Relaxed structures from a DFT study of a Ga dangling bond (backed by three N) near the interface of SiO2 on the polar faces of Al0.25Ga0.75N

They can include metastable forms and reference structures, such as a clean host or a free molecule. Learned potentials proposed many of the starting structures, and made any amorphous part.

A reaction's end (Al20FGa59H6N75O73Si33, net moment 1 μB), relaxed in r2SCAN:
267
Lattice="11.4786 0 0 -0.4415 11.4701 0 0.8757 -0.6175 24.9292" pbc="T T T"
N 2.278 8.829 0.429
N 8.475 7.168 0.48
N 4.603 11.049 0.572
N 9.382 4.144 0.669
N 6.224 4.88 0.731
N 3.277 5.704 0.701
N 0.141 6.433 0.687
N 5.405 7.919 0.668
N 1.013 3.379 0.834
N 10.733 9.551 0.829
N 7.763 10.311 0.825
N 1.855 0.401 0.853
N 10.353 1.121 0.919
N 7.205 1.89 0.856
N 4.113 2.683 0.941
Ga 8.012 5.395 1.246
Ga 10.274 7.7 1.223
Ga 4.075 9.285 1.203
Ga 6.771 0.07 1.342
Ga 3.722 0.834 1.3
Ga 11.134 4.686 1.326
Ga 1.902 7.018 1.252
Ga 7.199 8.503 1.3
Al 1.03 10.052 1.272
Ga 8.992 2.38 1.398
Ga 2.765 3.961 1.412
Al 5.001 6.161 1.362
Al 9.464 10.841 1.425
Al 0.573 1.643 1.452
Ga 5.89 3.156 1.49
N 8.013 5.434 3.232
N 1.952 6.997 3.236
N 10.252 7.706 3.197
N 7.139 8.47 3.245
N 4.086 9.211 3.203
N 1.079 9.968 3.186
N 6.753 0.072 3.29
N 3.704 0.838 3.272
N 0.605 1.629 3.313
N 8.952 2.39 3.339
N 2.786 3.982 3.343
N 11.148 4.674 3.269
N 4.987 6.204 3.26
N 9.423 10.779 3.296
N 5.887 3.192 3.4
Ga 1.928 0.311 3.87
Ga 10.302 1.107 3.921
Ga 4.098 2.639 3.936
Ga 1.011 3.422 3.939
Ga 9.371 4.195 3.916
Al 6.296 4.962 3.913
Al 3.242 5.732 3.893
Ga 0.141 6.466 3.861
Ga 8.495 7.207 3.884
Al 5.402 7.971 3.855
Al 2.361 8.744 3.865
Ga 10.76 9.485 3.855
Ga 7.641 10.259 3.909
Ga 4.551 11.004 3.908
Ga 7.187 1.859 3.958
N 1.915 0.317 5.814
N 6.297 4.956 5.808
N 3.211 5.736 5.789
N 0.161 6.432 5.829
N 8.501 7.228 5.837
N 5.391 8.007 5.765
N 2.382 8.72 5.785
N 10.75 9.489 5.801
N 10.294 1.09 5.854
N 7.167 1.821 5.893
N 4.089 2.631 5.874
N 0.974 3.427 5.869
N 9.419 4.196 5.862
N 7.602 10.29 5.864
N 4.575 10.989 5.874
Ga 8.958 2.378 6.445
Al 11.162 4.681 6.447
Al 1.905 6.962 6.4
Al 4.115 9.232 6.441
Ga 1.035 10.001 6.444
Ga 9.411 10.758 6.444
Al 6.743 0.068 6.472
Ga 3.675 0.823 6.47
Ga 0.592 1.603 6.456
Ga 5.871 3.168 6.481
Ga 2.762 3.948 6.455
Ga 8.052 5.444 6.505
Ga 4.979 6.229 6.504
Ga 10.283 7.718 6.455
Ga 7.15 8.486 6.487
N 11.162 4.647 8.33
N 1.906 6.934 8.279
N 4.154 9.202 8.349
N 6.74 0.085 8.368
N 3.643 0.861 8.431
N 0.621 1.549 8.398
N 8.954 2.361 8.364
N 5.837 3.202 8.437
N 2.793 3.905 8.389
N 10.255 7.736 8.406
N 1.039 10.052 8.406
N 9.418 10.74 8.387
N 8.002 5.42 8.457
N 5.024 6.226 8.495
N 7.111 8.459 8.453
Al 4.09 2.658 8.943
Ga 2.354 8.702 8.93
Al 1.917 0.326 9.014
Ga 10.285 1.081 8.964
Ga 7.184 1.888 9.015
Ga 1.018 3.365 9.012
Ga 9.39 4.147 8.995
Ga 0.131 6.446 8.954
Ga 7.633 10.257 8.995
Ga 4.54 11.006 8.999
Al 6.281 4.93 9.124
Ga 3.22 5.688 9.072
Ga 8.486 7.212 9.092
Al 5.397 7.984 9.145
Ga 10.757 9.497 9.066
N 4.063 2.682 10.793
N 2.348 8.643 10.829
N 10.276 1.093 10.878
N 9.396 4.083 10.911
N 0.148 6.446 10.858
N 7.669 10.267 10.918
N 1.934 0.332 10.962
N 7.242 1.892 10.962
N 0.98 3.269 10.954
N 3.165 5.703 11.027
N 8.481 7.205 11.045
N 4.516 10.993 10.992
N 6.277 4.904 11.083
N 5.332 8.06 11.141
N 10.8 9.525 11.11
Ga 3.732 0.93 11.382
Ga 11.185 4.641 11.434
Ga 6.764 0.099 11.508
Al 0.533 1.513 11.543
Al 9 2.351 11.545
Al 1.834 6.943 11.514
Ga 1.176 9.977 11.545
Ga 9.413 10.801 11.509
Ga 5.804 3.059 11.589
Ga 8.109 5.369 11.628
Al 3.914 9.298 11.641
Ga 2.727 3.88 11.657
Ga 10.309 7.666 11.719
Ga 7.192 8.524 11.698
Ga 4.928 6.194 11.792
O 5.194 2.083 13.094
O 2.75 9.721 13.093
O 11.712 0.964 13.176
H 2.739 3.737 13.178
O 11.307 4.942 13.227
F 1.64 7.187 13.16
O 6.929 -0.075 13.279
O 9.336 2.208 13.255
O 8.602 5.197 13.391
O 7.59 8.932 13.464
O 5.015 6.084 13.629
O 9.072 11.097 13.803
Si 10.306 1.128 13.959
Si 7.499 10.433 14.048
Si 10.012 5.077 14.106
H 10.135 7.407 14.453
Si 5.287 2.382 14.681
Si 3.06 9.379 14.693
O 6.436 3.546 14.844
O 3.628 7.902 14.879
O 4.263 10.414 14.933
Si 4.254 6.426 15.007
O 10.049 6.622 15.044
O 3.8 2.814 15.164
O 3.047 5.353 15.279
O 10.187 4.162 15.401
O 10.67 1.57 15.476
O 6.888 10.484 15.56
O 5.769 1.186 15.657
O 1.211 3.348 15.7
Si 2.759 3.855 15.825
O 1.847 9.557 15.767
O 7.831 5.593 15.929
Si 5.387 11.06 15.881
Si 11.144 3.023 16.05
Si 7.195 4.07 16.16
Si 8.925 6.71 16.34
O 5.203 6.501 16.37
O 8.678 8.307 16.488
O 10.922 9.694 16.653
O 8.244 3.005 16.772
Si 0.99 9.433 17.142
O 6.074 4.244 17.315
O 3.07 3.854 17.394
Si 9.484 9.446 17.371
O 4.942 10.645 17.373
O 10.73 3.061 17.626
Si 5.682 5.757 17.743
O 9.568 6.229 17.731
O 8.603 10.777 17.651
O 1.074 7.979 17.907
Si 9.172 2.969 18.116
O 1.469 10.578 18.206
O 7.032 6.323 18.515
Si 3.188 4.661 18.765
O 4.47 5.666 18.796
Si 5.402 -0.387 18.926
O 8.971 1.607 18.934
O 1.883 5.599 18.941
Si 8.537 5.809 18.944
O 9.864 8.92 18.854
Si 8.496 0.073 19.006
O 4.498 0.951 19.118
O 8.701 4.203 19.073
O 6.923 0.027 19.216
Si 1.428 7.115 19.264
Si 1.705 -0.335 19.734
O 3.393 3.478 19.833
O 4.485 9.789 19.8
O 2.101 1.218 19.942
O 2.658 7.869 19.979
Si 3.582 1.896 20.085
O 11.202 10.897 20.126
Si 9.981 9.854 20.193
O 8.997 6.529 20.297
O 11.646 6.911 20.285
O 8.671 10.777 20.297
Si 3.299 9.159 20.716
O 2.159 10.307 20.793
Si 10.269 7.149 21.091
O 10.13 8.744 21.334
O 4.322 1.907 21.515
O 5.776 -0.256 22.073
O 3.645 8.688 22.237
Si 5.234 1.155 22.594
O 10.144 6.471 22.586
O 6.15 8.629 23.138
O 5.346 4.182 23.211
O 1.56 7.299 23.207
O 11.475 4.259 23.267
O 2.746 4.694 23.318
O 6.435 1.928 23.369
O 10.184 1.906 23.362
O 8.772 4.099 23.356
O 7.401 6.253 23.375
O 8.189 -0.569 23.548
O 1.535 0.873 23.478
O 4.674 6.601 23.516
O 8.737 8.327 23.536
Si 2.688 8.379 23.536
Ga 6.003 10.365 23.515
O 10.324 10.349 23.602
O 4.115 0.637 23.727
Ga 7.012 3.71 23.719
Ga 1.182 5.561 23.666
Si 8.957 6.743 23.671
O 1.976 9.855 23.652
Si 10.197 3.451 23.781
Si 4.196 5.067 23.828
Si 6.145 7.228 23.82
Ga 11.269 0.59 23.873
Si 2.697 -0.065 24.023
Si 8.852 9.853 23.984
H 1.916 2.746 24.738
H 11.555 9.028 24.737
H 8.043 1.244 24.76
H 5.085 2.109 24.858

A reaction's end (Al20FGa59H6N75O73Si33, net moment 1 μB), relaxed in r2SCAN:
267
Lattice="11.4786 0 0 -0.4415 11.4701 0 0.8757 -0.6175 24.9292" pbc="T T T"
N 2.291 8.835 0.432
N 8.486 7.172 0.492
N 4.615 11.058 0.573
N 9.395 4.151 0.674
N 6.236 4.888 0.736
N 3.289 5.712 0.708
N 0.151 6.441 0.692
N 5.416 7.927 0.674
N 1.026 3.389 0.836
N 10.746 9.559 0.833
N 7.776 10.321 0.835
N 1.871 0.411 0.852
N 10.366 1.129 0.921
N 7.218 1.899 0.859
N 4.127 2.691 0.943
Ga 10.286 7.708 1.226
Ga 4.087 9.294 1.203
Ga 6.783 0.08 1.342
Ga 3.736 0.843 1.299
Ga 11.147 4.694 1.328
Ga 8.024 5.4 1.251
Ga 1.913 7.027 1.254
Ga 7.211 8.511 1.302
Al 1.044 10.062 1.269
Al 0.586 1.652 1.449
Ga 9.005 2.388 1.399
Ga 2.779 3.969 1.415
Al 5.014 6.169 1.365
Al 9.478 10.851 1.428
Ga 5.903 3.165 1.492
N 8.029 5.445 3.238
N 1.967 7.008 3.24
N 10.268 7.717 3.202
N 7.154 8.48 3.249
N 4.102 9.223 3.205
N 1.095 9.981 3.185
N 6.767 0.085 3.292
N 3.72 0.85 3.272
N 0.621 1.641 3.312
N 8.967 2.402 3.342
N 2.801 3.992 3.348
N 11.163 4.685 3.273
N 5.003 6.214 3.265
N 9.439 10.792 3.3
N 5.903 3.203 3.404
Ga 1.944 0.324 3.866
Ga 10.319 1.121 3.92
Ga 4.115 2.649 3.936
Ga 1.026 3.433 3.939
Ga 9.387 4.207 3.919
Al 6.313 4.972 3.914
Al 3.258 5.743 3.893
Ga 0.158 6.477 3.861
Ga 8.51 7.219 3.886
Al 5.417 7.984 3.855
Al 2.377 8.757 3.863
Ga 10.777 9.497 3.853
Ga 7.654 10.271 3.905
Ga 4.566 11.016 3.908
Ga 7.203 1.87 3.96
N 1.933 0.336 5.812
N 6.32 4.969 5.81
N 3.231 5.749 5.791
N 0.18 6.444 5.833
N 8.52 7.241 5.842
N 5.409 8.022 5.765
N 2.402 8.735 5.784
N 10.769 9.506 5.801
N 10.313 1.111 5.855
N 7.186 1.836 5.897
N 4.109 2.644 5.877
N 0.99 3.441 5.871
N 9.438 4.212 5.868
N 7.616 10.306 5.862
N 4.592 11.004 5.875
Ga 8.976 2.395 6.45
Al 11.181 4.694 6.449
Al 1.926 6.979 6.395
Al 4.133 9.248 6.441
Ga 1.058 10.021 6.438
Ga 9.425 10.777 6.431
Al 6.758 0.083 6.473
Ga 3.693 0.836 6.471
Ga 0.613 1.618 6.461
Ga 5.891 3.184 6.482
Ga 2.779 3.958 6.451
Ga 8.073 5.458 6.509
Ga 5.002 6.244 6.497
Ga 10.304 7.734 6.451
Ga 7.168 8.502 6.483
N 11.184 4.661 8.338
N 1.933 6.953 8.276
N 6.755 0.102 8.37
N 3.665 0.878 8.432
N 0.645 1.567 8.408
N 8.973 2.384 8.373
N 5.859 3.222 8.44
N 2.809 3.915 8.386
N 10.285 7.758 8.404
N 4.172 9.22 8.352
N 1.068 10.078 8.398
N 9.429 10.768 8.368
N 8.03 5.437 8.469
N 5.055 6.242 8.486
N 7.131 8.476 8.452
Al 4.111 2.673 8.939
Ga 0.165 6.462 8.939
Ga 2.372 8.723 8.934
Al 1.946 0.345 9.027
Ga 10.304 1.098 8.964
Ga 7.201 1.903 9.017
Ga 1.039 3.38 9.019
Ga 9.414 4.164 9.009
Ga 3.252 5.7 9.047
Ga 10.779 9.543 9.031
Ga 7.652 10.278 8.99
Ga 4.555 11.023 9.011
Al 6.306 4.948 9.129
Ga 8.51 7.237 9.078
Al 5.415 8 9.14
N 4.086 2.703 10.786
N 2.359 8.666 10.841
N 10.297 1.112 10.873
N 9.433 4.101 10.945
N 0.181 6.464 10.859
N 7.685 10.288 10.909
N 1.964 0.356 10.979
N 7.258 1.91 10.965
N 0.992 3.3 10.983
N 3.212 5.706 10.992
N 8.533 7.243 11.04
N 10.813 9.582 11.032
N 4.53 11.008 11.007
N 6.318 4.928 11.098
N 5.348 8.073 11.134
Ga 3.767 0.96 11.43
Ga 11.206 4.673 11.424
Ga 6.782 0.111 11.515
Al 0.549 1.523 11.55
Al 1.9 6.953 11.531
Ga 10.346 7.748 11.547
Ga 9.423 10.824 11.522
Al 9.017 2.352 11.555
Ga 5.824 3.075 11.59
Ga 2.767 3.9 11.646
Ga 8.149 5.411 11.643
Ga 1.177 9.999 11.571
Ga 7.203 8.544 11.682
Al 3.928 9.314 11.655
Ga 4.952 6.212 11.796
O 5.158 2.053 13.069
O 2.715 9.729 13.114
O 11.725 0.973 13.178
H 2.762 3.761 13.169
F 10.866 7.938 13.246
O 6.95 -0.071 13.283
O 9.319 2.14 13.251
O 11.409 5.181 13.317
O 8.748 5.335 13.359
H 0.597 5.911 13.398
O 7.548 8.912 13.447
O 4.999 6.078 13.634
O 9.097 11.044 13.731
Si 10.307 1.082 13.956
Si 7.513 10.408 14.032
Si 10.028 5.279 14.283
Si 5.272 2.335 14.668
Si 3.027 9.335 14.71
O 6.429 3.496 14.822
O 3.389 7.779 14.787
O 4.361 10.2 14.935
Si 4.186 6.387 14.991
O 3.789 2.759 15.171
O 10.185 3.964 15.169
O 3.01 5.272 15.245
O 10.146 6.537 15.287
O 10.654 1.456 15.495
O 5.718 1.1 15.603
O 6.939 10.48 15.555
O 1.187 3.267 15.664
Si 2.727 3.783 15.824
O 1.87 9.602 15.816
O 7.821 5.588 15.95
Si 5.414 10.985 15.87
Si 11.109 2.945 16.004
Si 7.166 4.082 16.14
O 5.117 6.531 16.356
Si 8.973 6.697 16.38
O 8.643 8.286 16.562
O 10.908 9.709 16.674
O 8.195 3.008 16.773
O 5.994 4.253 17.248
Si 0.964 9.437 17.164
O 2.991 3.821 17.397
Si 9.47 9.43 17.386
O 4.96 10.62 17.371
O 10.675 3.093 17.569
Si 5.622 5.759 17.719
O 8.586 10.764 17.669
O 9.503 6.221 17.828
O 1.062 7.972 17.908
Si 9.13 2.978 18.108
O 1.439 10.569 18.248
O 6.949 6.289 18.546
Si 3.133 4.643 18.76
O 4.402 5.659 18.76
Si 5.396 -0.402 18.922
O 8.968 1.604 18.917
O 9.879 8.936 18.879
Si 8.486 0.072 19.009
O 1.832 5.582 18.961
Si 8.456 5.791 18.991
O 4.476 0.929 19.104
O 8.634 4.177 19.098
O 6.909 0.033 19.227
Si 1.387 7.107 19.269
Si 1.692 -0.342 19.773
O 3.378 3.466 19.826
O 4.472 9.771 19.792
O 2.094 1.212 19.973
O 2.616 7.86 19.996
Si 3.579 1.885 20.081
Si 9.966 9.86 20.219
O 11.199 10.894 20.203
O 11.592 6.914 20.279
O 8.661 10.793 20.311
O 8.919 6.506 20.355
Si 3.288 9.144 20.714
O 2.167 10.307 20.82
Si 10.218 7.144 21.093
O 10.075 8.736 21.354
O 4.348 1.91 21.497
O 5.784 -0.256 22.075
O 3.653 8.674 22.233
Si 5.249 1.162 22.587
O 10.145 6.472 22.599
O 6.155 8.633 23.142
O 5.35 4.178 23.223
O 1.563 7.308 23.218
O 11.487 4.261 23.273
O 2.752 4.702 23.328
O 6.451 1.932 23.364
O 10.191 1.909 23.37
O 8.783 4.105 23.365
O 7.406 6.25 23.387
O 1.543 0.876 23.48
O 4.684 6.603 23.523
Si 2.7 8.381 23.536
Ga 6.014 10.37 23.514
O 8.2 -0.566 23.556
O 8.732 8.325 23.565
O 10.335 10.347 23.611
O 4.125 0.655 23.722
Ga 7.021 3.715 23.719
Ga 1.186 5.57 23.666
Si 8.962 6.74 23.683
O 1.998 9.861 23.658
Si 10.208 3.455 23.785
Si 4.204 5.071 23.835
Si 6.154 7.232 23.825
Ga 11.278 0.591 23.871
Si 2.713 -0.056 24.021
Si 8.861 9.854 23.993
H 1.93 2.76 24.739
H 11.565 9.034 24.741
H 8.056 1.254 24.762
H 5.097 2.118 24.859

A reaction's end (Al20FGa59H6N75O73Si33, net moment 1 μB), relaxed in r2SCAN:
267
Lattice="11.4786 0 0 -0.4415 11.4701 0 0.8757 -0.6175 24.9292" pbc="T T T"
N 2.286 8.828 0.448
N 8.484 7.163 0.485
N 4.611 11.049 0.586
N 9.39 4.143 0.685
N 6.229 4.88 0.749
N 3.282 5.704 0.721
N 0.148 6.434 0.704
N 5.41 7.917 0.686
N 10.741 9.551 0.844
N 7.772 10.31 0.84
N 1.866 0.403 0.865
N 10.361 1.12 0.931
N 7.212 1.889 0.869
N 1.02 3.38 0.85
N 4.118 2.682 0.955
Ga 10.279 7.7 1.234
Ga 4.082 9.286 1.219
Ga 3.731 0.833 1.313
Ga 11.141 4.687 1.341
Ga 8.019 5.394 1.255
Ga 1.908 7.019 1.271
Ga 7.208 8.5 1.307
Al 1.038 10.054 1.284
Ga 6.78 0.069 1.352
Ga 9 2.378 1.408
Ga 2.772 3.961 1.43
Al 5.007 6.16 1.379
Al 9.472 10.841 1.438
Al 0.58 1.642 1.462
Ga 5.896 3.155 1.502
N 8.02 5.436 3.244
N 10.259 7.708 3.212
N 4.091 9.213 3.221
N 1.086 9.97 3.201
N 6.76 0.074 3.302
N 3.711 0.84 3.287
N 0.612 1.63 3.325
N 11.156 4.677 3.286
N 4.991 6.206 3.279
N 1.958 7.001 3.257
N 7.145 8.471 3.257
N 9.431 10.781 3.31
N 8.96 2.39 3.351
N 5.894 3.192 3.414
N 2.793 3.984 3.363
Ga 1.935 0.313 3.883
Ga 10.31 1.109 3.934
Ga 4.106 2.64 3.949
Ga 9.377 4.196 3.925
Al 6.303 4.963 3.923
Al 3.247 5.735 3.911
Ga 0.148 6.469 3.877
Ga 8.5 7.21 3.895
Al 5.408 7.975 3.868
Al 2.367 8.748 3.884
Ga 10.767 9.488 3.867
Ga 7.647 10.261 3.918
Ga 4.558 11.007 3.921
Ga 7.194 1.859 3.97
Ga 1.016 3.422 3.951
N 1.921 0.321 5.829
N 6.303 4.959 5.819
N 3.215 5.742 5.813
N 8.506 7.232 5.85
N 5.394 8.013 5.781
N 2.387 8.725 5.81
N 10.758 9.496 5.816
N 10.303 1.094 5.868
N 7.173 1.824 5.905
N 4.095 2.634 5.889
N 0.979 3.429 5.883
N 9.426 4.198 5.872
N 0.168 6.437 5.852
N 7.608 10.296 5.875
N 4.582 10.992 5.889
Al 1.91 6.97 6.423
Al 6.749 0.072 6.487
Ga 3.681 0.825 6.484
Ga 0.599 1.605 6.476
Ga 8.965 2.381 6.458
Ga 5.879 3.171 6.492
Ga 2.765 3.947 6.463
Al 11.166 4.682 6.456
Ga 8.06 5.446 6.512
Ga 4.99 6.233 6.51
Ga 10.286 7.728 6.467
Ga 7.155 8.494 6.495
Al 4.12 9.239 6.459
Ga 1.039 10.011 6.464
Ga 9.416 10.762 6.457
N 11.166 4.65 8.34
N 1.912 6.947 8.32
N 6.744 0.091 8.383
N 3.651 0.867 8.442
N 0.631 1.555 8.42
N 8.961 2.363 8.377
N 5.844 3.207 8.447
N 2.795 3.907 8.4
N 10.255 7.749 8.419
N 4.154 9.214 8.376
N 1.046 10.067 8.432
N 9.424 10.744 8.397
N 8.011 5.42 8.462
N 5.035 6.23 8.509
N 7.108 8.469 8.458
Ga 0.11 6.446 8.948
Ga 2.358 8.734 8.944
Ga 10.291 1.082 8.982
Ga 7.191 1.892 9.028
Al 4.096 2.659 8.95
Ga 1.016 3.371 9.034
Ga 9.396 4.147 9.012
Ga 7.64 10.264 9.009
Ga 4.545 11.024 9.029
Al 1.934 0.341 9.052
Al 6.296 4.931 9.135
Ga 3.243 5.677 9.054
Ga 8.479 7.218 9.093
Ga 10.76 9.512 9.098
Al 5.402 7.993 9.159
N 4.064 2.703 10.791
N 10.283 1.096 10.889
N 9.41 4.085 10.924
N 0.139 6.458 10.87
N 2.338 8.661 10.883
N 7.674 10.273 10.929
N 1.965 0.355 11
N 7.243 1.9 10.977
N 0.979 3.282 10.979
N 3.175 5.708 11.047
N 8.453 7.207 11.03
N 4.521 11.008 11.021
N 6.287 4.905 11.093
N 10.808 9.546 11.124
N 5.317 8.068 11.155
Al 1.841 6.939 11.27
Ga 6.778 0.103 11.53
Ga 3.769 0.969 11.482
Ga 11.181 4.645 11.49
Al 0.537 1.516 11.559
Al 9.006 2.352 11.562
Ga 5.803 3.062 11.589
Ga 1.162 10.021 11.625
Ga 9.414 10.809 11.552
Ga 2.728 3.869 11.668
Ga 8.126 5.377 11.653
Ga 7.187 8.529 11.7
Al 3.924 9.325 11.667
Ga 4.958 6.198 11.801
Ga 10.263 7.69 11.754
O 5.103 2.004 13.057
O 2.687 9.787 13.109
O 11.72 0.945 13.185
H 2.759 3.752 13.188
O 11.375 5.086 13.241
O 6.958 -0.048 13.301
O 9.326 2.15 13.259
O 8.664 5.195 13.376
O 7.525 8.922 13.468
O 5.017 6.014 13.629
O 9.092 11.046 13.768
F 0.615 7.935 13.881
Si 10.307 1.09 13.967
Si 10.066 5.198 14.149
Si 7.505 10.419 14.056
H 11.385 7.511 14.373
O 3.388 7.759 14.606
Si 5.251 2.318 14.655
Si 3.037 9.324 14.679
O 6.434 3.456 14.763
O 4.402 10.144 14.888
Si 4.187 6.39 14.958
O 10.131 6.609 15.06
O 3.783 2.781 15.161
O 10.182 4.06 15.278
O 3.01 5.295 15.256
O 10.655 1.496 15.493
O 5.666 1.079 15.599
O 6.93 10.493 15.58
O 1.191 3.277 15.68
Si 2.724 3.801 15.824
O 7.828 5.625 15.864
O 1.969 9.579 15.865
Si 5.389 10.967 15.863
Si 11.109 2.981 16.018
Si 7.181 4.108 16.052
Si 9.007 6.716 16.245
O 5.099 6.613 16.322
O 8.717 8.313 16.478
O 10.988 9.686 16.643
O 8.186 3.035 16.727
O 5.992 4.312 17.14
Si 1.031 9.424 17.186
Si 9.535 9.437 17.342
O 4.887 10.594 17.348
O 3.008 3.831 17.395
O 10.675 3.071 17.588
O 8.669 10.785 17.615
Si 5.641 5.806 17.654
O 9.541 6.222 17.694
O 1.11 7.956 17.921
Si 9.112 2.992 18.069
O 1.479 10.561 18.27
O 6.984 6.337 18.45
O 4.445 5.675 18.723
Si 3.183 4.649 18.754
O 9.924 8.946 18.841
Si 5.398 -0.432 18.902
Si 8.508 0.066 18.948
O 8.905 1.622 18.878
Si 8.492 5.827 18.881
O 8.633 4.215 19.034
O 1.88 5.577 18.994
O 6.933 -0.053 19.14
O 4.52 0.921 19.119
Si 1.42 7.097 19.292
Si 1.721 -0.333 19.788
O 3.452 3.468 19.812
O 4.482 9.758 19.799
O 2.127 1.222 19.966
O 2.631 7.863 20.03
Si 3.617 1.886 20.081
O 8.95 6.539 20.248
Si 9.989 9.867 20.188
O 11.225 10.898 20.203
O 11.612 6.911 20.28
O 8.688 10.806 20.257
Si 3.304 9.15 20.74
O 2.192 10.322 20.844
Si 10.217 7.147 21.058
O 10.074 8.74 21.323
O 4.357 1.907 21.512
O 5.793 -0.261 22.082
O 3.661 8.682 22.262
Si 5.251 1.151 22.6
O 10.104 6.459 22.552
O 5.346 4.171 23.236
O 1.565 7.3 23.228
O 6.156 8.625 23.158
O 11.473 4.273 23.283
O 2.749 4.688 23.341
O 6.448 1.922 23.384
O 10.196 1.908 23.376
O 8.776 4.097 23.379
O 7.396 6.245 23.391
O 1.543 0.872 23.494
O 4.675 6.596 23.536
Ga 6.013 10.362 23.526
O 8.199 -0.572 23.563
O 8.739 8.321 23.559
Si 2.698 8.376 23.554
O 10.334 10.342 23.616
O 4.126 0.635 23.73
Ga 7.016 3.706 23.732
Ga 1.189 5.564 23.68
Si 8.955 6.734 23.67
O 1.986 9.852 23.675
Si 10.203 3.452 23.796
Si 4.198 5.062 23.848
Si 6.146 7.224 23.837
Ga 11.277 0.585 23.881
Si 2.709 -0.066 24.033
Si 8.861 9.847 23.997
H 8.048 1.244 24.773
H 1.925 2.75 24.754
H 11.563 9.028 24.752
H 5.087 2.109 24.871
